Relaxed structures from a DFT study of an adlayer of IrCp on Ir(211)

They can include metastable forms and reference structures, such as a clean host or a free molecule. Learned potentials proposed many of the starting structures, and made any amorphous part.

A slab (C35H35Ir127), relaxed in rev-vdW-DF2 with the first 60 atoms held:
197
Lattice="13.643 0 0 -2.7286 13.3674 0 0 0 27.5" pbc="T T F"
Ir 6.822 0 6
Ir -0.273 1.337 6
Ir 6.276 2.674 6
Ir -0.819 4.01 6
Ir 5.73 5.347 6
Ir -1.364 6.684 6
Ir 5.184 8.02 6
Ir -1.91 9.357 6
Ir 4.639 10.694 6
Ir -2.456 12.031 6
Ir 2.183 0.446 6.788
Ir 8.732 1.782 6.788
Ir 1.637 3.119 6.788
Ir 8.186 4.456 6.788
Ir 1.091 5.792 6.788
Ir 7.64 7.129 6.788
Ir 0.546 8.466 6.788
Ir 7.094 9.803 6.788
Ir 0 11.139 6.788
Ir 6.549 12.476 6.788
Ir 11.187 0.891 7.575
Ir 4.093 2.228 7.575
Ir 10.642 3.565 7.575
Ir 3.547 4.901 7.575
Ir 10.096 6.238 7.575
Ir 3.002 7.575 7.575
Ir 9.55 8.912 7.575
Ir 2.456 10.248 7.575
Ir 9.004 11.585 7.575
Ir 1.91 12.922 7.575
Ir 0 0 8.363
Ir 6.549 1.337 8.363
Ir -0.546 2.674 8.363
Ir 6.003 4.01 8.363
Ir -1.091 5.347 8.363
Ir 5.457 6.684 8.363
Ir -1.637 8.02 8.363
Ir 4.912 9.357 8.363
Ir -2.183 10.694 8.363
Ir 4.366 12.031 8.363
Ir 9.004 0.446 9.151
Ir 1.91 1.782 9.151
Ir 8.459 3.119 9.151
Ir 1.364 4.456 9.151
Ir 7.913 5.792 9.151
Ir 0.819 7.129 9.151
Ir 7.367 8.466 9.151
Ir 0.273 9.803 9.151
Ir 6.822 11.139 9.151
Ir -0.273 12.476 9.151
Ir 4.366 0.891 9.938
Ir 10.914 2.228 9.938
Ir 3.82 3.565 9.938
Ir 10.369 4.901 9.938
Ir 3.274 6.238 9.938
Ir 9.823 7.575 9.938
Ir 2.729 8.912 9.938
Ir 9.277 10.248 9.938
Ir 2.183 11.585 9.938
Ir 8.732 12.922 9.938
Ir 13.352 1.333 10.703
Ir 6.248 2.671 10.701
Ir 12.804 4.011 10.718
Ir 5.704 5.343 10.72
Ir 12.256 6.685 10.724
Ir 5.172 8.016 10.703
Ir 11.706 9.36 10.711
Ir 4.622 10.69 10.716
Ir 11.16 12.028 10.716
Ir 4.069 13.365 10.716
Ir 2.155 0.433 11.459
Ir 8.697 1.769 11.507
Ir 1.599 3.11 11.459
Ir 8.158 4.456 11.478
Ir 1.062 5.804 11.494
Ir 7.623 7.122 11.473
Ir 0.52 8.457 11.505
Ir 7.066 9.797 11.47
Ir -0.027 11.131 11.474
Ir 6.524 12.481 11.489
Ir 4.086 2.211 12.241
Ir 3.546 4.899 12.239
Ir 8.994 11.573 12.238
Ir 11.188 0.9 12.273
Ir 10.622 3.551 12.272
Ir 10.082 6.229 12.293
Ir 3 7.58 12.279
Ir 9.551 8.904 12.256
Ir 2.443 10.226 12.281
Ir 1.903 12.89 12.288
Ir 6.561 1.323 13.136
Ir 13.073 2.682 13.107
Ir 6.002 4.01 13.13
Ir -1.074 5.347 13.09
Ir 5.441 6.678 13.139
Ir -1.619 8.024 13.145
Ir 4.887 9.361 13.106
Ir 11.45 10.701 13.135
Ir 4.385 12.024 13.085
Ir 10.902 13.364 13.138
Ir 1.877 1.773 13.783
Ir 8.439 3.136 13.82
Ir 1.368 4.415 13.769
Ir 7.884 5.799 13.768
Ir 7.29 8.452 13.805
Ir 0.261 9.826 13.811
Ir 6.814 11.126 13.758
Ir -0.301 12.501 13.77
Ir 8.986 0.41 14.033
Ir 0.797 7.087 14.035
Ir 4.292 0.927 14.531
Ir 3.704 3.538 14.488
Ir 3.225 6.168 14.545
Ir 8.689 12.853 14.535
Ir 10.865 2.17 14.572
Ir 10.334 4.892 14.606
Ir 9.782 7.62 14.583
Ir 2.67 8.833 14.598
Ir 9.17 10.245 14.561
Ir 2.164 11.554 14.626
Ir 6.678 0.008 15.364
Ir 12.141 6.697 15.378
Ir 6.147 2.698 15.469
Ir 11.684 9.479 15.481
H 7.554 5.143 16.159
Ir 8.062 8.514 16.247
H 5.586 11.253 16.236
H -0.229 11.816 16.176
C 11.464 4.046 16.271
H 0.054 4.481 16.33
C 3.355 10.718 16.274
C 4.566 11.58 16.439
Ir 10.392 0.596 16.529
H 11.519 2.961 16.479
C -0.954 4.869 16.481
H 4.867 5.113 16.518
H 3.413 9.633 16.5
H 10.773 12.145 16.459
Ir 2.189 7.209 16.562
C -0.903 11.1 16.644
C 6.983 4.357 16.655
C 10.337 4.857 16.721
H 5.798 6.871 16.701
C -2.299 11.29 16.819
C 2.232 11.508 16.754
C 5.567 4.349 16.853
H 8.534 2.767 17.124
H 0.422 9.325 17.11
H 5.442 9.482 17.117
C 7.508 3.124 17.178
H 9.452 4.451 17.203
C 10.931 6.119 17.211
C -0.554 9.802 17.161
C 2.805 12.786 17.226
C 6.466 7.495 17.284
H 1.385 11.078 17.281
C 4.234 12.662 17.334
C 12.345 5.962 17.355
C 5.218 3.123 17.516
C 6.279 8.905 17.487
C 10.831 10.138 17.496
H 4.921 0.164 17.73
C 6.417 2.395 17.749
H 10.336 6.9 17.674
C -1.741 9.232 17.733
H 9.79 9.96 17.726
H 4.212 2.807 17.781
H 12.895 1.059 17.893
C 7.684 7.112 17.941
H 4.914 13.243 17.94
H 8.097 6.112 18.01
H -0.651 6.534 17.994
H 9.132 11.916 17.996
C 11.864 0.796 18.12
H 3.545 5.12 18.169
C 7.401 9.392 18.224
C 8.59 12.832 18.187
H 6.486 1.457 18.282
C 2.969 6.029 18.293
C 3.485 7.368 18.333
H 4.526 7.651 18.291
H 11.82 8.288 18.257
C 10.808 1.711 18.468
H 10.896 2.791 18.544
H 0.896 5.244 18.515
C 1.566 6.097 18.491
C 8.257 8.284 18.523
H 7.569 10.416 18.534
C 7.214 12.935 18.541
C 2.391 8.259 18.582
C 9.633 0.954 18.72
C 1.215 7.475 18.685
H 2.459 9.338 18.697
H 6.519 12.111 18.668
H 0.233 7.874 18.915
H 8.677 1.366 19.032
H 9.172 8.322 19.11

A slab (C40H40Ir128), relaxed in rev-vdW-DF2 with the first 60 atoms held:
208
Lattice="13.643 0 0 -2.7286 13.3674 0 0 0 27.5" pbc="T T F"
Ir 6.822 0 6
Ir -0.273 1.337 6
Ir 6.276 2.674 6
Ir -0.819 4.01 6
Ir 5.73 5.347 6
Ir -1.364 6.684 6
Ir 5.184 8.02 6
Ir -1.91 9.357 6
Ir 4.639 10.694 6
Ir -2.456 12.031 6
Ir 2.183 0.446 6.788
Ir 8.732 1.782 6.788
Ir 1.637 3.119 6.788
Ir 8.186 4.456 6.788
Ir 1.091 5.792 6.788
Ir 7.64 7.129 6.788
Ir 0.546 8.466 6.788
Ir 7.094 9.803 6.788
Ir 0 11.139 6.788
Ir 6.549 12.476 6.788
Ir 11.187 0.891 7.575
Ir 4.093 2.228 7.575
Ir 10.642 3.565 7.575
Ir 3.547 4.901 7.575
Ir 10.096 6.238 7.575
Ir 3.002 7.575 7.575
Ir 9.55 8.912 7.575
Ir 2.456 10.248 7.575
Ir 9.004 11.585 7.575
Ir 1.91 12.922 7.575
Ir 0 0 8.363
Ir 6.549 1.337 8.363
Ir -0.546 2.674 8.363
Ir 6.003 4.01 8.363
Ir -1.091 5.347 8.363
Ir 5.457 6.684 8.363
Ir -1.637 8.02 8.363
Ir 4.912 9.357 8.363
Ir -2.183 10.694 8.363
Ir 4.366 12.031 8.363
Ir 9.004 0.446 9.151
Ir 1.91 1.782 9.151
Ir 8.459 3.119 9.151
Ir 1.364 4.456 9.151
Ir 7.913 5.792 9.151
Ir 0.819 7.129 9.151
Ir 7.367 8.466 9.151
Ir 0.273 9.803 9.151
Ir 6.822 11.139 9.151
Ir -0.273 12.476 9.151
Ir 4.366 0.891 9.938
Ir 10.914 2.228 9.938
Ir 3.82 3.565 9.938
Ir 10.369 4.901 9.938
Ir 3.274 6.238 9.938
Ir 9.823 7.575 9.938
Ir 2.729 8.912 9.938
Ir 9.277 10.248 9.938
Ir 2.183 11.585 9.938
Ir 8.732 12.922 9.938
Ir 6.799 0 10.716
Ir 13.356 1.333 10.701
Ir 6.248 2.673 10.707
Ir 12.807 4.009 10.716
Ir 5.703 5.344 10.721
Ir 12.256 6.684 10.716
Ir 5.17 8.017 10.701
Ir 11.705 9.357 10.707
Ir 4.621 10.692 10.716
Ir 11.16 12.028 10.721
Ir 2.161 0.437 11.474
Ir 8.706 1.772 11.501
Ir 1.608 3.113 11.472
Ir 8.159 4.455 11.472
Ir 1.068 5.799 11.489
Ir 7.618 7.121 11.474
Ir 0.52 8.455 11.501
Ir 7.065 9.796 11.472
Ir -0.026 11.139 11.472
Ir 6.525 12.483 11.489
Ir 3.54 4.89 12.244
Ir 8.997 11.573 12.244
Ir 11.186 0.895 12.282
Ir 4.09 2.219 12.256
Ir 10.628 3.547 12.275
Ir 10.083 6.222 12.291
Ir 3.001 7.579 12.282
Ir 9.548 8.903 12.256
Ir 2.442 10.231 12.275
Ir 1.897 12.906 12.291
Ir 6.563 1.332 13.133
Ir 13.074 2.681 13.102
Ir 5.987 4.008 13.134
Ir -1.072 5.346 13.078
Ir 5.438 6.677 13.141
Ir -1.623 8.015 13.133
Ir 4.888 9.365 13.102
Ir 11.444 10.692 13.134
Ir 4.386 12.03 13.078
Ir 10.896 13.36 13.141
Ir 1.828 1.765 13.815
Ir 8.449 3.132 13.804
Ir 1.361 4.445 13.76
Ir 7.88 5.795 13.758
Ir 7.285 8.449 13.815
Ir 0.264 9.816 13.804
Ir 6.818 11.128 13.76
Ir -0.305 12.479 13.758
Ir 8.988 0.413 14.036
Ir 0.802 7.096 14.036
Ir 4.314 0.924 14.579
Ir 10.867 2.162 14.588
Ir 3.705 3.55 14.563
Ir 10.342 4.881 14.611
Ir 3.225 6.175 14.557
Ir 9.771 7.607 14.579
Ir 2.681 8.846 14.588
Ir 9.162 10.234 14.563
Ir 2.156 11.565 14.611
Ir 8.683 12.858 14.557
Ir 6.679 0.007 15.359
Ir 12.137 6.69 15.359
Ir 6.214 2.733 15.463
Ir 11.671 9.416 15.463
H 7.856 5.083 16.056
H -0.33 11.766 16.056
C 11.516 4.024 16.25
H 0.106 4.543 16.177
C 3.33 10.708 16.25
H 5.563 11.226 16.177
Ir 2.615 1.821 16.263
Ir 8.073 8.505 16.263
C -0.907 4.874 16.406
H 5.17 5.273 16.437
C 4.55 11.558 16.406
H 10.628 11.957 16.437
H 11.575 2.943 16.498
H 3.389 9.627 16.498
Ir 10.409 0.575 16.575
C 7.223 4.354 16.562
Ir 2.224 7.259 16.575
C -0.962 11.037 16.562
C 10.402 4.835 16.733
C 2.216 11.518 16.733
H 0.231 0.377 16.755
C 5.823 4.483 16.8
H 5.689 7.06 16.755
C 11.281 11.167 16.8
H 8.643 2.648 17.02
H 0.457 9.331 17.02
C 7.651 3.088 17.103
C -0.534 9.772 17.103
H 9.542 4.417 17.248
C 11.001 6.095 17.218
H 1.356 11.1 17.248
C 2.815 12.778 17.218
C 0.974 0.92 17.329
H 0.117 2.996 17.276
C 12.422 5.946 17.316
C 6.431 7.603 17.329
H 5.574 9.679 17.276
C 4.236 12.629 17.316
C 5.4 3.337 17.536
C 10.858 10.02 17.536
C 0.914 2.333 17.585
C 6.371 9.017 17.585
H 4.954 0.18 17.709
C 6.516 2.485 17.737
H 10.411 6.863 17.709
C -1.67 9.168 17.737
H 4.378 3.132 17.814
H 9.836 9.816 17.815
C 2.171 0.411 17.938
H -0.542 6.514 17.924
C 7.629 7.095 17.938
H 4.915 13.198 17.924
H 7.955 6.062 17.971
H -0.231 12.746 17.971
H 3.748 5.364 18.187
H 9.205 12.048 18.187
C 11.672 0.911 18.345
H 12.683 1.282 18.302
H 6.492 1.545 18.275
C 2.098 2.696 18.295
C 3.086 6.213 18.315
C 3.486 7.595 18.345
H 4.498 7.965 18.302
H 11.949 8.229 18.275
C 7.555 9.379 18.295
C 8.543 12.897 18.314
C 2.86 1.509 18.533
C 1.676 6.173 18.524
C 8.317 8.193 18.533
C 7.133 12.857 18.523
C 10.513 1.709 18.601
H 2.362 3.69 18.635
H 1.052 5.286 18.559
C 2.328 8.393 18.601
H 7.819 10.374 18.635
H 6.509 11.97 18.559
C 9.409 0.837 18.715
H 10.495 2.791 18.701
C 1.224 7.52 18.715
H 2.31 9.475 18.701
H 8.402 1.156 18.952
H 0.216 7.84 18.952
H 3.791 1.449 19.092
H 9.248 8.133 19.092

A slab (C40H40Ir128), relaxed in rev-vdW-DF2 with the first 60 atoms held:
208
Lattice="13.643 0 0 -2.7286 13.3674 0 0 0 27.5" pbc="T T F"
Ir 6.822 0 6
Ir -0.273 1.337 6
Ir 6.276 2.674 6
Ir -0.819 4.01 6
Ir 5.73 5.347 6
Ir -1.364 6.684 6
Ir 5.184 8.02 6
Ir -1.91 9.357 6
Ir 4.639 10.694 6
Ir -2.456 12.031 6
Ir 2.183 0.446 6.788
Ir 8.732 1.782 6.788
Ir 1.637 3.119 6.788
Ir 8.186 4.456 6.788
Ir 1.091 5.792 6.788
Ir 7.64 7.129 6.788
Ir 0.546 8.466 6.788
Ir 7.094 9.803 6.788
Ir 0 11.139 6.788
Ir 6.549 12.476 6.788
Ir 11.187 0.891 7.575
Ir 4.093 2.228 7.575
Ir 10.642 3.565 7.575
Ir 3.547 4.901 7.575
Ir 10.096 6.238 7.575
Ir 3.002 7.575 7.575
Ir 9.55 8.912 7.575
Ir 2.456 10.248 7.575
Ir 9.004 11.585 7.575
Ir 1.91 12.922 7.575
Ir 0 0 8.363
Ir 6.549 1.337 8.363
Ir -0.546 2.674 8.363
Ir 6.003 4.01 8.363
Ir -1.091 5.347 8.363
Ir 5.457 6.684 8.363
Ir -1.637 8.02 8.363
Ir 4.912 9.357 8.363
Ir -2.183 10.694 8.363
Ir 4.366 12.031 8.363
Ir 9.004 0.446 9.151
Ir 1.91 1.782 9.151
Ir 8.459 3.119 9.151
Ir 1.364 4.456 9.151
Ir 7.913 5.792 9.151
Ir 0.819 7.129 9.151
Ir 7.367 8.466 9.151
Ir 0.273 9.803 9.151
Ir 6.822 11.139 9.151
Ir -0.273 12.476 9.151
Ir 4.366 0.891 9.938
Ir 10.914 2.228 9.938
Ir 3.82 3.565 9.938
Ir 10.369 4.901 9.938
Ir 3.274 6.238 9.938
Ir 9.823 7.575 9.938
Ir 2.729 8.912 9.938
Ir 9.277 10.248 9.938
Ir 2.183 11.585 9.938
Ir 8.732 12.922 9.938
Ir 6.799 0.001 10.715
Ir 13.357 1.333 10.701
Ir 6.249 2.674 10.707
Ir 12.808 4.009 10.716
Ir 5.703 5.344 10.721
Ir 12.257 6.684 10.715
Ir 5.171 8.017 10.701
Ir 11.706 9.357 10.707
Ir 4.622 10.693 10.716
Ir 11.161 12.028 10.721
Ir 2.162 0.438 11.475
Ir 8.707 1.772 11.5
Ir 1.61 3.112 11.473
Ir 8.16 4.456 11.472
Ir 1.07 5.799 11.489
Ir 7.619 7.122 11.475
Ir 0.522 8.456 11.5
Ir 7.067 9.796 11.472
Ir -0.025 11.14 11.472
Ir 6.527 12.483 11.489
Ir 3.541 4.89 12.245
Ir 8.999 11.574 12.245
Ir 11.188 0.895 12.282
Ir 4.091 2.22 12.257
Ir 10.63 3.549 12.274
Ir 10.084 6.223 12.291
Ir 3.002 7.579 12.283
Ir 9.549 8.903 12.257
Ir 2.444 10.232 12.274
Ir 1.898 12.908 12.291
Ir 6.565 1.332 13.134
Ir 13.077 2.681 13.101
Ir 5.989 4.009 13.134
Ir -1.069 5.347 13.076
Ir 5.441 6.678 13.142
Ir -1.621 8.017 13.132
Ir 4.892 9.365 13.1
Ir 11.446 10.693 13.133
Ir 4.388 12.031 13.075
Ir 10.897 13.362 13.142
Ir 1.831 1.766 13.821
Ir 8.453 3.133 13.803
Ir 1.364 4.445 13.761
Ir 7.883 5.797 13.758
Ir 7.288 8.45 13.821
Ir 0.267 9.816 13.802
Ir 6.821 11.13 13.76
Ir -0.303 12.481 13.758
Ir 8.992 0.415 14.034
Ir 0.806 7.099 14.033
Ir 4.319 0.923 14.582
Ir 10.87 2.165 14.587
Ir 3.709 3.551 14.565
Ir 10.346 4.884 14.61
Ir 3.228 6.176 14.559
Ir 9.776 7.608 14.579
Ir 2.685 8.848 14.588
Ir 9.166 10.236 14.565
Ir 2.159 11.568 14.609
Ir 8.684 12.86 14.561
Ir 6.688 0.003 15.358
Ir 12.143 6.692 15.356
Ir 6.22 2.734 15.461
Ir 11.677 9.421 15.462
H 7.877 5.083 16.055
H 5.576 11.2 16.139
H -0.28 11.75 16.051
C 11.528 4.022 16.242
H 0.117 4.536 16.153
C 3.342 10.694 16.233
Ir 2.627 1.826 16.27
Ir 8.086 8.508 16.269
C -0.893 4.87 16.392
H 5.195 5.28 16.444
C 4.568 11.538 16.381
H 10.683 11.991 16.413
H 11.589 2.942 16.491
H 3.401 9.613 16.487
Ir 10.423 0.588 16.58
C 7.244 4.354 16.559
Ir 2.236 7.264 16.58
C -0.928 11.034 16.555
C 10.418 4.835 16.733
C 2.237 11.508 16.731
H 0.213 0.436 16.802
C 5.846 4.486 16.802
H 5.698 7.081 16.81
C 11.317 11.19 16.784
H 8.66 2.642 17.003
H 0.46 9.307 17.026
C 7.671 3.084 17.093
C -0.525 9.763 17.103
H 9.559 4.418 17.25
C 11.024 6.091 17.22
C 2.849 12.761 17.222
H 0.178 3.06 17.342
C -1.197 5.938 17.308
H 5.617 9.709 17.33
H 1.38 11.091 17.252
C 4.271 12.602 17.304
C 0.98 0.959 17.363
C 6.455 7.621 17.368
C 5.423 3.337 17.536
C 10.87 10.055 17.524
C 0.961 2.372 17.63
C 6.413 9.036 17.623
H 4.997 0.159 17.729
C 6.537 2.481 17.73
H 10.439 6.858 17.717
C -1.674 9.183 17.735
H 4.402 3.135 17.819
H 9.844 9.873 17.801
C 2.176 0.416 17.945
H -0.511 6.504 17.911
H 4.964 13.16 17.906
H 7.976 6.066 17.979
C 7.66 7.103 17.953
H -0.252 12.743 17.965
H 3.806 5.414 18.196
H 9.294 12.142 18.205
C 11.669 0.995 18.345
H 12.665 1.409 18.297
H 6.514 1.539 18.262
C 2.167 2.699 18.319
C 3.123 6.248 18.32
C 3.491 7.639 18.345
H 4.493 8.035 18.299
H 11.928 8.246 18.277
C 7.614 9.388 18.308
C 8.597 12.965 18.324
C 2.904 1.493 18.533
C 1.714 6.175 18.532
C 8.37 8.196 18.532
C 7.189 12.87 18.539
C 10.482 1.747 18.606
H 1.111 5.274 18.57
C 2.315 8.41 18.606
H 7.895 10.381 18.64
H 6.599 11.961 18.583
C 9.415 0.832 18.726
H 10.421 2.828 18.701
H 2.461 3.685 18.662
C 1.232 7.512 18.723
H 2.272 9.491 18.705
H 8.396 1.112 18.966
H 0.218 7.809 18.962
H 3.843 1.405 19.074
H 9.312 8.129 19.072

A slab (C40H40Ir128), relaxed in rev-vdW-DF2 with the first 60 atoms held:
208
Lattice="13.643 0 0 -2.7286 13.3674 0 0 0 27.5" pbc="T T F"
Ir 6.822 0 6
Ir -0.273 1.337 6
Ir 6.276 2.674 6
Ir -0.819 4.01 6
Ir 5.73 5.347 6
Ir -1.364 6.684 6
Ir 5.184 8.02 6
Ir -1.91 9.357 6
Ir 4.639 10.694 6
Ir -2.456 12.031 6
Ir 2.183 0.446 6.788
Ir 8.732 1.782 6.788
Ir 1.637 3.119 6.788
Ir 8.186 4.456 6.788
Ir 1.091 5.792 6.788
Ir 7.64 7.129 6.788
Ir 0.546 8.466 6.788
Ir 7.094 9.803 6.788
Ir 0 11.139 6.788
Ir 6.549 12.476 6.788
Ir 11.187 0.891 7.575
Ir 4.093 2.228 7.575
Ir 10.642 3.565 7.575
Ir 3.547 4.901 7.575
Ir 10.096 6.238 7.575
Ir 3.002 7.575 7.575
Ir 9.55 8.912 7.575
Ir 2.456 10.248 7.575
Ir 9.004 11.585 7.575
Ir 1.91 12.922 7.575
Ir 0 0 8.363
Ir 6.549 1.337 8.363
Ir -0.546 2.674 8.363
Ir 6.003 4.01 8.363
Ir -1.091 5.347 8.363
Ir 5.457 6.684 8.363
Ir -1.637 8.02 8.363
Ir 4.912 9.357 8.363
Ir -2.183 10.694 8.363
Ir 4.366 12.031 8.363
Ir 9.004 0.446 9.151
Ir 1.91 1.782 9.151
Ir 8.459 3.119 9.151
Ir 1.364 4.456 9.151
Ir 7.913 5.792 9.151
Ir 0.819 7.129 9.151
Ir 7.367 8.466 9.151
Ir 0.273 9.803 9.151
Ir 6.822 11.139 9.151
Ir -0.273 12.476 9.151
Ir 4.366 0.891 9.938
Ir 10.914 2.228 9.938
Ir 3.82 3.565 9.938
Ir 10.369 4.901 9.938
Ir 3.274 6.238 9.938
Ir 9.823 7.575 9.938
Ir 2.729 8.912 9.938
Ir 9.277 10.248 9.938
Ir 2.183 11.585 9.938
Ir 8.732 12.922 9.938
Ir 6.799 0 10.715
Ir 13.357 1.333 10.701
Ir 6.248 2.673 10.707
Ir 12.808 4.009 10.716
Ir 5.703 5.344 10.721
Ir 12.256 6.684 10.715
Ir 5.171 8.017 10.701
Ir 11.706 9.357 10.707
Ir 4.622 10.692 10.716
Ir 11.16 12.028 10.721
Ir 2.161 0.438 11.475
Ir 8.707 1.772 11.5
Ir 1.609 3.112 11.472
Ir 8.16 4.456 11.472
Ir 1.07 5.799 11.489
Ir 7.618 7.122 11.475
Ir 0.521 8.455 11.5
Ir 7.067 9.796 11.472
Ir -0.026 11.14 11.472
Ir 6.527 12.483 11.489
Ir 3.542 4.89 12.246
Ir 8.999 11.573 12.246
Ir 11.187 0.895 12.283
Ir 4.091 2.219 12.257
Ir 10.63 3.547 12.275
Ir 10.083 6.224 12.291
Ir 3.002 7.578 12.283
Ir 9.548 8.903 12.257
Ir 2.444 10.231 12.274
Ir 1.897 12.907 12.291
Ir 6.565 1.332 13.132
Ir 13.077 2.681 13.099
Ir 5.989 4.009 13.133
Ir -1.07 5.346 13.074
Ir 5.439 6.677 13.142
Ir -1.621 8.015 13.134
Ir 4.891 9.364 13.1
Ir 11.446 10.692 13.134
Ir 4.387 12.03 13.075
Ir 10.897 13.361 13.141
Ir 1.829 1.765 13.82
Ir 8.452 3.132 13.802
Ir 1.364 4.445 13.76
Ir 7.882 5.796 13.758
Ir 7.287 8.448 13.821
Ir 0.266 9.816 13.802
Ir 6.821 11.128 13.76
Ir -0.304 12.48 13.758
Ir 8.992 0.414 14.033
Ir 0.806 7.098 14.033
Ir 4.318 0.923 14.58
Ir 10.871 2.163 14.589
Ir 3.707 3.55 14.565
Ir 10.343 4.883 14.608
Ir 3.226 6.175 14.561
Ir 9.776 7.606 14.582
Ir 2.685 8.848 14.587
Ir 9.165 10.233 14.566
Ir 2.157 11.567 14.608
Ir 8.684 12.859 14.56
Ir 6.686 0.003 15.356
Ir 12.144 6.683 15.357
Ir 6.218 2.732 15.461
Ir 11.677 9.415 15.46
H 0.116 4.509 16.132
H 7.902 5.061 16.053
H 5.571 11.203 16.141
H -0.306 11.762 16.054
C 11.525 4.005 16.229
C 3.338 10.696 16.234
Ir 2.622 1.818 16.267
Ir 8.08 8.504 16.269
C -0.891 4.848 16.377
H 5.223 5.298 16.419
C 4.563 11.54 16.383
H 10.656 11.963 16.438
H 11.582 2.925 16.485
H 3.397 9.616 16.488
Ir 10.418 0.577 16.58
C 7.256 4.343 16.558
Ir 2.234 7.267 16.58
C -0.94 11.033 16.559
C 10.422 4.821 16.73
C 2.232 11.511 16.729
H 0.225 0.403 16.819
C 5.858 4.497 16.788
H 5.666 7.116 16.814
C 11.305 11.168 16.799
H 8.647 2.618 17.022
H 0.473 9.32 17.004
C 7.661 3.072 17.101
C -0.516 9.764 17.093
H 9.564 4.405 17.25
C 11.036 6.072 17.222
H 1.372 11.096 17.247
C 2.843 12.764 17.219
H 0.163 3.033 17.339
C -1.185 5.911 17.301
C 4.264 12.606 17.304
C 0.988 0.939 17.373
C 6.436 7.639 17.37
H 5.637 9.743 17.353
C 5.413 3.359 17.524
C 10.878 10.02 17.532
C 0.954 2.354 17.629
C 6.42 9.052 17.636
H 4.989 0.162 17.723
C 6.514 2.488 17.732
H 10.457 6.836 17.73
C -1.652 9.162 17.728
H 4.387 3.174 17.799
H 9.857 9.821 17.813
H -0.49 6.468 17.902
C 7.635 7.095 17.945
H 4.955 13.167 17.905
C 2.192 0.414 17.952
H 7.933 6.054 17.964
H -0.226 12.744 17.977
H 3.842 5.463 18.204
H 9.285 12.122 18.197
C 11.665 0.976 18.345
H 12.661 1.387 18.299
H 6.477 1.548 18.27
C 2.161 2.699 18.308
C 3.141 6.282 18.323
C 3.478 7.682 18.344
H 4.471 8.101 18.295
H -1.676 8.219 18.26
C 7.631 9.377 18.319
C 8.589 12.946 18.319
C 2.911 1.502 18.529
C 1.734 6.181 18.54
C 8.366 8.17 18.53
C 7.182 12.852 18.534
C 10.479 1.728 18.61
H 2.448 3.691 18.639
H 1.147 5.269 18.584
C 2.288 8.427 18.608
H 6.59 11.944 18.573
C 9.41 0.815 18.728
H 10.421 2.809 18.71
C 1.226 7.508 18.729
H 2.223 9.508 18.704
H 7.927 10.363 18.66
H 8.392 1.097 18.971
H 0.206 7.783 18.972
H 3.854 1.43 19.066
H 9.308 8.082 19.067
